Relaxed structures: Pmn21 Cu2CdGeS4(110) on Pn-3m Cu2O(111)

1 cell of Cu2CdGeS4(110) on 2 of Cu2O(111), with [001] along [10-1]; the film is strained by +3.3% and −4.5% in the plane and +0.2% along its normal. The learned potential PET-MAD placed the film on the substrate, for up to three pairs of terminations. DFT then relaxed up to 6 Å on each side of the interface, with the rest of the substrate held and the rest of the film rigid, and the same atoms of each slab alone.

The interface (10 Cd, 92 Cu, 10 Ge, 36 O and 40 S atoms), relaxed in r2SCAN+rVV10:
188
Lattice="5.996 0 0 0 10.3853 0 0 0 60.48" pbc="T T F"
O 2.999 1.243 7.392
O 0.001 6.436 7.392
Cu 1.519 0.443 8.046
Cu 4.517 5.636 8.046
Cu 4.487 0.474 8.063
Cu 2.973 2.923 8.058
Cu 1.489 5.667 8.063
Cu 5.971 8.116 8.058
Cu 0.066 2.376 8.275
Cu 3.064 7.569 8.275
O 2.997 4.707 8.549
O 5.995 9.9 8.549
O 5.98 3.453 9.838
O 2.982 8.646 9.838
Cu 3.002 4.97 10.387
Cu 5.988 5.177 10.416
Cu 0.004 10.162 10.387
Cu 2.99 10.37 10.416
Cu 1.473 2.617 10.51
Cu 4.5 2.603 10.503
Cu 1.502 7.796 10.503
Cu 4.471 7.809 10.51
O 2.985 1.713 11.023
O 5.983 6.906 11.023
O 0 0 12.222
O 2.998 5.193 12.222
Cu 0 1.731 12.834
Cu 2.998 1.731 12.834
Cu 1.499 4.327 12.834
Cu 4.497 4.327 12.834
Cu 0 6.923 12.834
Cu 2.998 6.923 12.834
Cu 1.499 9.52 12.834
Cu 4.497 9.52 12.834
O 0 3.462 13.445
O 2.998 8.654 13.445
O 2.998 1.731 14.669
O 0 6.923 14.669
Cu 1.499 0.865 15.281
Cu 4.497 0.865 15.281
Cu 0 3.462 15.281
Cu 2.998 3.462 15.281
Cu 1.499 6.058 15.281
Cu 4.497 6.058 15.281
Cu 0 8.654 15.281
Cu 2.998 8.654 15.281
O 0 0 15.893
O 2.998 5.193 15.893
O 0 3.462 17.117
O 2.998 8.654 17.117
Cu 0 0 17.729
Cu 2.998 0 17.729
Cu 1.499 2.596 17.729
Cu 4.497 2.596 17.729
Cu 0 5.193 17.729
Cu 2.998 5.193 17.729
Cu 1.499 7.789 17.729
Cu 4.497 7.789 17.729
O 2.998 1.731 18.341
O 0 6.923 18.341
O 0 0 19.565
O 2.998 5.193 19.565
Cu 0 1.731 20.177
Cu 2.998 1.731 20.177
Cu 1.499 4.327 20.177
Cu 4.497 4.327 20.177
Cu 0 6.923 20.177
Cu 2.998 6.923 20.177
Cu 1.499 9.52 20.177
Cu 4.497 9.52 20.177
O 0 3.462 20.789
O 2.998 8.654 20.789
O 2.998 1.731 22.013
O 0 6.923 22.013
Cu 1.499 0.865 22.625
Cu 4.497 0.865 22.625
Cu 0 3.462 22.625
Cu 2.998 3.462 22.625
Cu 1.499 6.058 22.625
Cu 4.497 6.058 22.625
Cu 0 8.654 22.625
Cu 2.998 8.654 22.625
O 0 0.001 23.22
O 2.998 5.192 23.225
O 5.989 3.419 24.44
O 3 8.685 24.45
Cu 1.514 2.541 25.031
Cu 4.475 2.535 25.043
Cu 5.989 5.196 24.981
Cu 5.992 10.305 25.05
Cu 2.999 0.007 25.132
Cu 2.975 5.298 25.055
Cu 1.503 7.816 25.064
Cu 4.499 7.818 25.057
O 0 6.934 25.639
O 2.99 1.718 25.784
O 2.975 5.339 26.9
O 0.008 10.195 26.88
Cu 1.418 4.301 27.077
Cu 4.514 4.277 27.06
Cu 0.042 1.592 27.251
Cu 3.02 7.129 27.423
Cu 5.867 6.61 27.472
Cu 1.576 9.485 27.497
Cu 2.811 2.074 27.63
Cu 4.479 9.427 27.553
O 5.974 3.333 27.719
O 2.995 8.725 28.332
S 5.908 5.753 29.435
S 3.162 3.043 29.537
Cd 2.455 5.476 29.526
Cu 5.396 3.428 29.668
Cu 2.29 9.147 30.322
S 0.051 9.279 30.352
Ge 5.397 7.298 30.98
S 3.171 7.23 31.123
S 0.146 2.355 31.438
Ge 2.364 2.359 31.564
S 3.122 0.287 31.798
Cu 5.388 0.277 32.028
Cu 2.392 6.072 32.899
S 0.155 6.438 32.902
S 2.924 3.87 33.163
Cd 5.456 4.007 33.24
Cd 2.424 9.918 34.134
S 5.89 9.974 34.171
S 3.128 7.501 34.54
Cu 5.373 7.755 34.57
Cu 2.382 3.221 35.307
S 0.137 3.115 35.543
Ge 5.375 1.031 35.834
S 3.16 1.167 35.941
S 0.168 6.703 36.425
Ge 2.38 6.843 36.54
S 3.139 4.757 36.83
Cu 5.379 4.659 37.067
Cu 2.37 0.126 37.8
S 0.124 0.369 37.833
S 2.904 8.306 38.17
Cd 5.427 8.329 38.217
Cd 2.428 3.887 39.122
S 5.903 3.923 39.172
S 3.128 1.467 39.511
Cu 5.373 1.721 39.542
Cu 2.382 7.572 40.278
S 0.137 7.467 40.515
Ge 5.375 5.382 40.805
S 3.16 5.519 40.912
S 0.168 0.669 41.396
Ge 2.38 0.809 41.511
S 3.139 9.109 41.801
Cu 5.379 9.01 42.038
Cu 2.37 4.478 42.772
S 0.124 4.72 42.805
S 2.904 2.272 43.141
Cd 5.427 2.295 43.188
Cd 2.428 8.238 44.094
S 5.903 8.274 44.143
S 3.128 5.819 44.483
Cu 5.373 6.072 44.513
Cu 2.382 1.538 45.249
S 0.137 1.433 45.486
Ge 5.375 9.733 45.776
S 3.16 9.87 45.884
S 0.168 5.021 46.367
Ge 2.38 5.16 46.482
S 3.139 3.075 46.772
Cu 5.379 2.976 47.009
Cu 2.37 8.829 47.743
S 0.124 9.071 47.776
S 2.916 6.633 48.104
Cd 5.434 6.668 48.115
Cd 2.463 2.148 49.059
S 5.921 2.202 49.089
Cu 5.37 0.027 49.522
S 3.11 10.103 49.492
S 0.253 5.74 50.344
Cu 2.543 6.026 50.276
Ge 5.415 3.707 50.703
S 3.2 3.865 50.812
Cu 5.039 7.278 51.305
S 0.113 9.25 51.346
Ge 2.347 9.358 51.491
Cu 2.256 2.381 52.144
S 2.998 7.339 52.053
Cd 5.138 0.859 52.466
S 0.177 3.078 52.693
S 2.784 0.451 53.122

The strained slab of Pmn21 Cu2CdGeS4(110) alone (10 Cd, 20 Cu, 10 Ge and 40 S atoms), relaxed in r2SCAN+rVV10:
80
Lattice="5.996 0 0 0 10.3853 0 0 0 38.4" pbc="T T F"
S 5.777 5.723 7.221
S 3.155 3.107 7.65
Cd 2.13 5.325 7.888
Cu 5.239 3.787 8.193
S 5.993 9.21 8.325
Ge 5.348 7.186 8.868
S 3.115 7.303 9.013
Cu 2.048 9.259 9.053
S 0.185 2.317 9.533
Ge 2.405 2.473 9.643
S 3.241 0.438 10
Cu 5.537 0.168 10.079
Cu 2.355 6.162 10.838
S 0.1 6.447 10.869
S 2.901 3.974 11.261
Cd 5.441 4.014 11.302
Cd 2.426 9.894 12.227
S 5.904 9.937 12.247
S 3.118 7.488 12.583
Cu 5.364 7.741 12.613
Cu 2.373 3.208 13.35
S 0.128 3.102 13.586
Ge 5.366 1.017 13.877
S 3.151 1.154 13.984
S 0.159 6.69 14.468
Ge 2.371 6.829 14.583
S 3.13 4.744 14.873
Cu 5.369 4.645 15.11
Cu 2.36 0.113 15.843
S 0.114 0.355 15.876
S 2.894 8.292 16.213
Cd 5.418 8.316 16.26
Cd 2.419 3.873 17.165
S 5.894 3.909 17.214
S 3.118 1.454 17.554
Cu 5.364 1.707 17.584
Cu 2.373 7.559 18.321
S 0.128 7.453 18.558
Ge 5.366 5.369 18.848
S 3.151 5.505 18.955
S 0.159 0.656 19.439
Ge 2.371 0.795 19.554
S 3.13 9.095 19.844
Cu 5.369 8.996 20.081
Cu 2.36 4.464 20.815
S 0.114 4.706 20.848
S 2.894 2.258 21.184
Cd 5.418 2.282 21.231
Cd 2.419 8.225 22.137
S 5.894 8.261 22.186
S 3.118 5.805 22.526
Cu 5.364 6.059 22.556
Cu 2.373 1.525 23.292
S 0.128 1.419 23.529
Ge 5.366 9.72 23.819
S 3.151 9.856 23.927
S 0.159 5.007 24.41
Ge 2.371 5.147 24.525
S 3.13 3.061 24.815
Cu 5.369 2.962 25.052
Cu 2.36 8.816 25.786
S 0.114 9.058 25.819
S 2.907 6.62 26.147
Cd 5.424 6.654 26.157
Cd 2.454 2.135 27.102
S 5.912 2.188 27.132
S 3.101 10.09 27.535
Cu 5.361 0.014 27.565
Cu 2.533 6.013 28.319
S 0.244 5.727 28.387
Ge 5.406 3.693 28.746
S 3.19 3.852 28.855
Cu 5.029 7.264 29.348
S 0.104 9.236 29.389
Ge 2.338 9.345 29.534
S 2.989 7.325 30.096
Cu 2.247 2.368 30.186
Cd 5.128 0.845 30.509
S 0.167 3.064 30.735
S 2.775 0.438 31.165
